Relaxed structures: I41/amd ZrSiO4(100) on I-42d CuInSe2(101)

2 cells of ZrSiO4(100) on 2 of CuInSe2(101), with [001] along [010]; the film is strained by −1.8% and −3.4% in the plane and +1.8% along its normal. The learned potential PET-MAD placed the film on the substrate, for up to three pairs of terminations. DFT then relaxed up to 6 Å on each side of the interface, with the rest of the substrate held and the rest of the film rigid, and the same atoms of each slab alone.

The interface (20 Cu, 20 In, 96 O, 40 Se, 24 Si and 24 Zr atoms), relaxed in r2SCAN+rVV10:
224
Lattice="5.7861 0 0 0 12.9748 0 0 0 60.48" pbc="T T F"
Se 1.609 2.059 7.379
Se 4.502 8.546 7.379
Cu 0.001 0.68 8.153
Cu 2.894 7.167 8.153
Cu 0.295 3.376 8.747
Cu 3.188 9.863 8.747
Se 1.304 5.729 8.927
Se 4.197 12.217 8.927
In 2.775 1.387 9.571
In 5.669 7.874 9.571
Se 4.431 3.284 10.385
Se 1.538 9.772 10.385
In 2.871 5.309 10.975
In 5.764 11.796 10.975
Se 1.455 0.802 11.777
Se 4.348 7.289 11.777
Cu 0 2.654 12.269
Cu 2.893 9.141 12.269
Se 1.272 4.598 12.916
Se 4.165 11.085 12.916
Cu 2.893 0.055 13.564
Cu 0 6.542 13.564
Se 4.34 1.922 14.055
Se 1.446 8.409 14.055
In 2.893 3.944 14.858
In 0 10.431 14.858
Se 4.514 5.888 15.506
Se 1.621 12.376 15.506
In 0 1.345 16.153
In 2.893 7.833 16.153
Se 1.446 3.368 16.957
Se 4.34 9.855 16.957
Cu 0 5.234 17.448
Cu 2.893 11.721 17.448
Se 4.165 0.691 18.095
Se 1.272 7.178 18.095
Cu 2.893 2.635 18.742
Cu 0 9.123 18.742
Se 4.34 4.502 19.233
Se 1.446 10.989 19.233
In 0 0.037 20.037
In 2.893 6.524 20.037
Se 1.621 1.981 20.685
Se 4.514 8.469 20.685
In 0 3.926 21.332
In 2.893 10.413 21.332
Se 1.446 5.948 22.136
Se 4.34 12.435 22.136
Cu 2.893 1.327 22.627
Cu 0 7.814 22.627
Se 4.165 3.271 23.274
Se 1.272 9.759 23.274
Cu 2.893 5.216 23.921
Cu 0 11.703 23.921
Se 1.446 0.595 24.412
Se 4.34 7.082 24.412
In 0 2.617 25.216
In 2.893 9.104 25.216
Se 1.621 4.561 25.863
Se 4.514 11.049 25.863
In 2.893 0.018 26.511
In 0 6.506 26.511
Se 4.383 2.02 27.328
Se 1.375 8.553 27.283
Cu 2.926 3.876 27.784
Cu 5.738 10.451 27.886
Se 4.152 5.859 28.463
Se 1.284 12.385 28.452
Cu 2.673 7.707 29.138
Cu 5.718 1.287 29.231
Se 4.028 9.697 29.436
Se 1.536 3.127 29.602
In 0.111 5.19 30.276
In 2.885 11.864 30.532
In 0.403 9.183 30.686
Se 4.472 0.772 31.219
Se 1.654 7.049 31.193
In 2.964 2.815 31.786
Se 0.813 11.294 31.935
Se 5.079 4.189 32.516
O 2.149 2.558 33.818
O 2.89 5.641 33.926
O 1.983 8.97 33.907
O 3.033 12.177 33.913
O 0.743 0.419 34.855
O 4.307 1.307 34.928
O 4.278 7.779 34.878
O 0.672 6.869 34.962
Si 3.163 8.953 34.981
O 4.293 10.132 34.995
Si 1.855 12.205 34.998
Si 3.182 2.461 35.067
Si 1.796 5.713 35.074
Zr 4.608 5.699 35.099
Zr 0.32 2.483 35.152
O 0.742 4.492 35.215
Zr 0.358 8.949 35.167
O 0.749 11.027 35.166
Zr 4.674 12.198 35.151
O 4.235 3.646 35.326
O 2.164 2.326 36.309
O 2.26 8.911 36.348
O 2.788 12.278 36.344
O 2.766 5.821 36.375
O 5.723 2.395 37.221
O 5.05 5.759 37.212
O 5.724 8.917 37.218
O 5.064 12.242 37.218
O 3.638 3.669 38.415
O 1.343 4.493 38.419
Si 0.295 5.713 38.444
Zr 3.202 5.717 38.448
Zr 1.805 8.945 38.449
O 3.653 10.168 38.431
O 1.352 10.983 38.431
Zr 3.197 12.2 38.448
O 1.361 0.424 38.488
O 3.629 1.262 38.475
Zr 1.792 2.459 38.458
Si 4.691 2.46 38.455
O 1.357 6.915 38.484
O 3.636 7.753 38.491
Si 4.696 8.95 38.458
Si 0.304 12.196 38.458
O 5.71 2.464 39.69
O 5.072 5.71 39.69
O 5.71 8.951 39.69
O 5.072 12.197 39.69
O 2.179 2.466 40.57
O 2.817 5.708 40.569
O 2.179 8.953 40.57
O 2.817 12.195 40.569
O 0.74 0.424 41.811
O 4.258 1.262 41.81
Zr 0.321 2.465 41.811
Si 3.197 2.465 41.811
O 4.258 3.668 41.81
O 0.737 4.508 41.81
Si 1.8 5.709 41.811
Zr 4.677 5.709 41.81
O 0.74 6.911 41.811
O 4.258 7.749 41.81
Zr 0.321 8.952 41.811
Si 3.197 8.953 41.811
O 4.258 10.155 41.81
O 0.737 10.995 41.81
Si 1.8 12.196 41.811
Zr 4.677 12.196 41.81
O 2.179 2.466 43.052
O 2.817 5.707 43.052
O 2.179 8.954 43.052
O 2.817 12.195 43.052
O 5.71 2.464 43.931
O 5.072 5.709 43.932
O 5.71 8.952 43.931
O 5.072 12.197 43.932
O 1.365 0.424 45.172
O 3.63 1.264 45.172
Zr 1.784 2.465 45.173
Si 4.694 2.465 45.173
O 3.633 3.668 45.173
O 1.365 4.506 45.173
Si 0.304 5.709 45.173
Zr 3.214 5.709 45.173
O 1.365 6.911 45.172
O 3.63 7.751 45.172
Zr 1.784 8.952 45.173
Si 4.694 8.952 45.173
O 3.633 10.155 45.173
O 1.365 10.993 45.173
Si 0.304 12.196 45.173
Zr 3.214 12.196 45.173
O 5.71 2.464 46.414
O 5.072 5.71 46.414
O 5.71 8.951 46.414
O 5.072 12.197 46.414
O 2.179 2.466 47.294
O 2.817 5.708 47.293
O 2.179 8.953 47.294
O 2.817 12.195 47.293
O 0.751 0.43 48.526
O 4.247 1.255 48.526
Zr 0.303 2.465 48.539
Si 3.195 2.464 48.527
O 4.246 3.674 48.527
O 0.75 4.499 48.527
Si 1.803 5.708 48.527
Zr 4.695 5.708 48.539
O 0.751 6.917 48.526
O 4.247 7.743 48.526
Zr 0.303 8.952 48.539
Si 3.195 8.952 48.527
O 4.246 10.161 48.527
O 0.75 10.987 48.527
Si 1.803 12.195 48.527
Zr 4.695 12.196 48.539
O 2.166 2.463 49.765
O 2.83 5.709 49.765
O 2.166 8.951 49.765
O 2.83 12.196 49.765
O 5.649 2.462 50.639
O 5.136 5.708 50.639
O 5.649 8.949 50.639
O 5.136 12.196 50.639
Zr 1.741 2.463 51.824
Zr 3.256 5.707 51.822
Zr 1.741 8.95 51.824
Zr 3.256 12.195 51.822
O 1.387 0.397 52.017
O 3.609 1.287 52.018
Si 4.734 2.463 52.006
O 3.611 3.64 52.014
O 1.389 4.53 52.017
Si 0.264 5.706 52.007
O 1.387 6.884 52.017
O 3.609 7.774 52.018
Si 4.734 8.95 52.006
O 3.611 10.128 52.014
O 1.389 11.017 52.017
Si 0.264 12.194 52.007
O 0.113 2.464 53.093
O 4.884 5.707 53.093
O 0.113 8.952 53.093
O 4.884 12.194 53.093

The strained slab of I41/amd ZrSiO4(100) alone (96 O, 24 Si and 24 Zr atoms), relaxed in r2SCAN+rVV10:
144
Lattice="5.7861 0 0 0 12.9748 0 0 0 33.6" pbc="T T F"
O 1.958 2.466 7.202
O 2.98 5.71 7.202
O 1.958 8.954 7.202
O 2.98 12.198 7.202
O 0.683 0.398 8.276
O 4.255 1.292 8.277
Si 3.129 2.466 8.285
O 4.255 3.641 8.275
O 0.683 4.535 8.275
Si 1.809 5.71 8.285
O 0.684 6.885 8.276
O 4.255 7.779 8.277
Si 3.129 8.954 8.285
O 4.255 10.129 8.275
O 0.683 11.023 8.275
Si 1.809 12.198 8.285
Zr 0.33 2.467 8.466
Zr 4.608 5.71 8.466
Zr 0.33 8.954 8.466
Zr 4.608 12.197 8.466
O 2.216 2.468 9.651
O 2.722 5.709 9.651
O 2.216 8.955 9.651
O 2.722 12.197 9.651
O 5.697 2.468 10.527
O 5.027 5.71 10.527
O 5.697 8.955 10.527
O 5.027 12.198 10.527
O 1.324 0.433 11.762
O 3.614 1.258 11.763
Zr 1.774 2.467 11.754
Si 4.667 2.467 11.765
O 3.615 3.677 11.764
O 1.323 4.502 11.764
Si 0.271 5.711 11.765
Zr 3.164 5.711 11.754
O 1.324 6.92 11.762
O 3.614 7.745 11.763
Zr 1.774 8.955 11.754
Si 4.667 8.954 11.765
O 3.615 10.164 11.764
O 1.323 10.989 11.764
Si 0.271 12.198 11.765
Zr 3.163 12.198 11.754
O 5.681 2.466 12.998
O 5.043 5.713 12.998
O 5.681 8.954 12.998
O 5.043 12.2 12.998
O 2.15 2.468 13.878
O 2.788 5.711 13.878
O 2.15 8.956 13.878
O 2.788 12.198 13.878
O 0.71 0.427 15.119
O 4.228 1.265 15.119
Zr 0.291 2.468 15.119
Si 3.167 2.468 15.119
O 4.229 3.67 15.119
O 0.708 4.51 15.118
Si 1.771 5.711 15.119
Zr 4.647 5.711 15.119
O 0.71 6.914 15.119
O 4.228 7.752 15.119
Zr 0.291 8.955 15.119
Si 3.167 8.955 15.119
O 4.229 10.158 15.119
O 0.708 10.998 15.118
Si 1.771 12.198 15.119
Zr 4.647 12.199 15.119
O 2.15 2.469 16.36
O 2.788 5.71 16.36
O 2.15 8.956 16.36
O 2.788 12.197 16.36
O 5.681 2.467 17.239
O 5.043 5.712 17.24
O 5.681 8.954 17.239
O 5.043 12.2 17.24
O 1.336 0.427 18.481
O 3.601 1.267 18.48
Zr 1.754 2.468 18.481
Si 4.664 2.468 18.481
O 3.603 3.67 18.481
O 1.335 4.508 18.481
Si 0.274 5.712 18.481
Zr 3.184 5.711 18.481
O 1.336 6.914 18.481
O 3.601 7.754 18.48
Zr 1.754 8.955 18.481
Si 4.664 8.955 18.481
O 3.603 10.158 18.481
O 1.335 10.996 18.481
Si 0.274 12.199 18.481
Zr 3.184 12.199 18.481
O 5.681 2.466 19.723
O 5.043 5.713 19.722
O 5.681 8.954 19.723
O 5.043 12.2 19.722
O 2.15 2.468 20.602
O 2.788 5.711 20.602
O 2.15 8.956 20.602
O 2.788 12.198 20.602
O 0.721 0.432 21.835
O 4.217 1.258 21.835
Zr 0.273 2.467 21.848
Si 3.165 2.467 21.836
O 4.217 3.677 21.835
O 0.721 4.502 21.835
Si 1.773 5.711 21.835
Zr 4.665 5.711 21.848
O 0.721 6.92 21.835
O 4.217 7.745 21.835
Zr 0.273 8.955 21.848
Si 3.165 8.954 21.836
O 4.217 10.164 21.835
O 0.721 10.989 21.835
Si 1.773 12.198 21.835
Zr 4.665 12.198 21.848
O 2.136 2.466 23.073
O 2.801 5.711 23.073
O 2.136 8.954 23.073
O 2.801 12.199 23.073
O 5.62 2.465 23.948
O 5.107 5.711 23.947
O 5.62 8.952 23.948
O 5.107 12.198 23.947
Zr 1.712 2.465 25.132
Zr 3.227 5.71 25.131
Zr 1.712 8.953 25.132
Zr 3.227 12.197 25.131
O 1.358 0.4 25.325
O 3.579 1.289 25.327
Si 4.704 2.465 25.315
O 3.581 3.643 25.323
O 1.359 4.532 25.325
Si 0.234 5.709 25.315
O 1.358 6.887 25.325
O 3.579 7.777 25.327
Si 4.704 8.953 25.315
O 3.581 10.13 25.323
O 1.359 11.02 25.325
Si 0.234 12.196 25.315
O 0.084 2.467 26.402
O 4.854 5.709 26.401
O 0.084 8.954 26.402
O 4.854 12.197 26.401

The interface (20 Cu, 20 In, 96 O, 40 Se, 24 Si and 24 Zr atoms), relaxed in r2SCAN+rVV10:
224
Lattice="5.7861 0 0 0 12.9748 0 0 0 60.48" pbc="T T F"
Se 1.385 5.8 7.183
Se 4.278 12.288 7.183
Se 4.601 3.359 8.351
Se 1.708 9.846 8.351
In 3.33 1.174 8.559
In 0.437 7.661 8.559
In 2.916 5.156 9.126
In 0.023 11.643 9.126
Se 1.32 0.78 10.086
Se 4.214 7.267 10.086
Cu 5.642 2.715 10.408
Cu 2.749 9.202 10.408
Se 1.292 4.567 11.121
Se 4.185 11.055 11.121
Cu 2.911 0.029 11.75
Cu 0.018 6.517 11.75
Se 4.328 1.921 12.277
Se 1.435 8.408 12.277
In 2.893 3.944 13.072
In 0 10.431 13.072
Se 4.514 5.888 13.719
Se 1.621 12.376 13.719
In 0 1.345 14.367
In 2.893 7.833 14.367
Se 1.446 3.368 15.17
Se 4.34 9.855 15.17
Cu 0 5.234 15.661
Cu 2.893 11.721 15.661
Se 4.165 0.691 16.309
Se 1.272 7.178 16.309
Cu 2.893 2.635 16.956
Cu 0 9.123 16.956
Se 4.34 4.502 17.447
Se 1.446 10.989 17.447
In 0 0.037 18.251
In 2.893 6.524 18.251
Se 1.621 1.981 18.898
Se 4.514 8.469 18.898
In 0 3.926 19.545
In 2.893 10.413 19.545
Se 1.446 5.948 20.349
Se 4.34 12.435 20.349
Cu 2.893 1.327 20.84
Cu 0 7.814 20.84
Se 4.165 3.271 21.488
Se 1.272 9.759 21.488
Cu 2.893 5.216 22.135
Cu 0 11.703 22.135
Se 1.446 0.595 22.626
Se 4.34 7.082 22.626
In 0 2.617 23.43
In 2.893 9.104 23.43
Se 1.621 4.561 24.077
Se 4.514 11.049 24.077
In 2.893 0.018 24.724
In 0 6.506 24.724
Se 4.34 2.041 25.528
Se 1.446 8.528 25.528
Cu 2.893 3.907 26.019
Cu 0 10.395 26.019
Se 4.165 5.851 26.666
Se 1.272 12.339 26.666
Cu 5.783 1.304 27.308
Cu 2.911 7.806 27.298
Se 1.405 3.202 27.747
Se 4.369 9.652 27.84
In 5.762 5.197 28.644
In 2.873 11.643 28.607
Se 4.423 0.677 29.187
Se 1.602 7.191 29.233
In 2.788 2.645 29.895
In 5.75 9.091 29.994
Cu 0.367 0.221 30.67
Se 4.093 4.84 30.66
Se 1.49 11.079 30.768
Cu 3.116 7.22 31.009
Cu 5.704 3.44 31.359
Se 1.417 1.876 31.888
Cu 2.88 9.685 32.027
Se 4.753 8.305 32.235
O 1.692 0.034 34.121
O 2.744 3.392 34.114
O 1.717 6.636 34.077
O 2.621 9.845 34.084
O 4.011 5.438 35.132
O 3.993 11.899 35.145
Si 2.873 0.099 35.189
O 3.991 1.284 35.155
O 0.449 2.171 35.193
Si 1.561 3.36 35.185
O 0.433 4.53 35.152
Si 2.867 6.594 35.185
Si 1.516 9.847 35.236
O 0.393 11.009 35.203
Zr 4.367 3.362 35.35
Zr 0.063 6.601 35.327
O 3.958 7.792 35.277
O 0.427 8.656 35.305
Zr 4.352 9.83 35.341
Zr 0.063 0.109 35.363
O 2.476 3.365 36.547
O 1.94 6.538 36.534
O 2.488 9.887 36.541
O 1.966 0.112 36.555
O 5.436 0.107 37.416
O 4.777 3.362 37.414
O 5.441 6.577 37.409
O 4.767 9.863 37.414
Zr 1.519 0.113 38.646
O 1.069 2.145 38.649
Zr 2.912 3.358 38.643
Zr 1.516 6.595 38.634
Si 4.414 6.598 38.648
O 3.36 7.808 38.635
O 1.068 8.635 38.633
Si 0.015 9.845 38.648
Zr 2.913 9.845 38.648
Si 4.409 0.113 38.657
O 3.361 1.324 38.655
Si 0.019 3.356 38.654
O 1.073 4.562 38.663
O 3.358 5.391 38.66
O 1.071 11.052 38.654
O 3.357 11.88 38.665
O 5.427 0.111 39.887
O 4.789 3.357 39.887
O 5.427 6.598 39.887
O 4.789 9.845 39.887
O 1.896 0.113 40.767
O 2.534 3.356 40.766
O 1.896 6.601 40.767
O 2.534 9.843 40.766
Zr 0.037 0.113 42.007
Si 2.914 0.113 42.008
O 3.975 1.315 42.007
O 0.454 2.155 42.007
Si 1.517 3.356 42.008
Zr 4.394 3.356 42.007
O 0.457 4.559 42.008
O 3.975 5.397 42.007
Zr 0.037 6.6 42.007
Si 2.914 6.6 42.008
O 3.975 7.803 42.007
O 0.454 8.643 42.007
Si 1.517 9.843 42.008
Zr 4.394 9.844 42.007
O 0.457 11.046 42.008
O 3.975 11.884 42.007
O 1.896 0.114 43.249
O 2.534 3.355 43.249
O 1.896 6.601 43.249
O 2.534 9.842 43.249
O 5.427 0.112 44.128
O 4.789 3.357 44.129
O 5.427 6.599 44.128
O 4.789 9.844 44.129
Zr 1.501 0.112 45.369
Si 4.41 0.112 45.37
O 3.35 1.315 45.37
O 1.081 2.153 45.369
Si 0.021 3.356 45.37
Zr 2.93 3.356 45.369
O 1.082 4.559 45.369
O 3.347 5.399 45.369
Zr 1.501 6.6 45.369
Si 4.41 6.6 45.37
O 3.35 7.802 45.37
O 1.081 8.641 45.369
Si 0.021 9.844 45.37
Zr 2.93 9.844 45.369
O 1.082 11.046 45.369
O 3.347 11.886 45.369
O 5.427 0.111 46.611
O 4.789 3.357 46.611
O 5.427 6.598 46.611
O 4.789 9.845 46.611
O 1.896 0.113 47.49
O 2.534 3.356 47.49
O 1.896 6.601 47.49
O 2.534 9.843 47.49
Zr 0.02 0.112 48.736
Si 2.911 0.112 48.724
O 3.963 1.321 48.724
O 0.467 2.147 48.724
Si 1.52 3.356 48.723
Zr 4.412 3.356 48.736
O 0.468 4.565 48.723
O 3.963 5.39 48.723
Zr 0.02 6.6 48.736
Si 2.911 6.599 48.724
O 3.963 7.809 48.724
O 0.467 8.634 48.724
Si 1.52 9.843 48.723
Zr 4.412 9.843 48.736
O 0.468 11.052 48.723
O 3.963 11.878 48.723
O 1.883 0.111 49.962
O 2.547 3.356 49.962
O 1.883 6.598 49.962
O 2.547 9.843 49.962
O 5.366 0.109 50.836
O 4.853 3.356 50.836
O 5.366 6.597 50.836
O 4.853 9.843 50.836
Zr 1.458 0.11 52.02
Zr 2.973 3.355 52.019
Zr 1.458 6.597 52.02
Zr 2.973 9.842 52.019
Si 4.451 0.11 52.203
O 3.328 1.288 52.211
O 1.106 2.177 52.214
Si 5.767 3.354 52.204
O 1.104 4.532 52.213
O 3.326 5.421 52.215
Si 4.451 6.597 52.203
O 3.328 7.775 52.211
O 1.106 8.664 52.214
Si 5.767 9.841 52.204
O 1.104 11.019 52.213
O 3.326 11.909 52.215
O 5.616 0.112 53.29
O 4.601 3.354 53.29
O 5.616 6.599 53.29
O 4.601 9.841 53.29
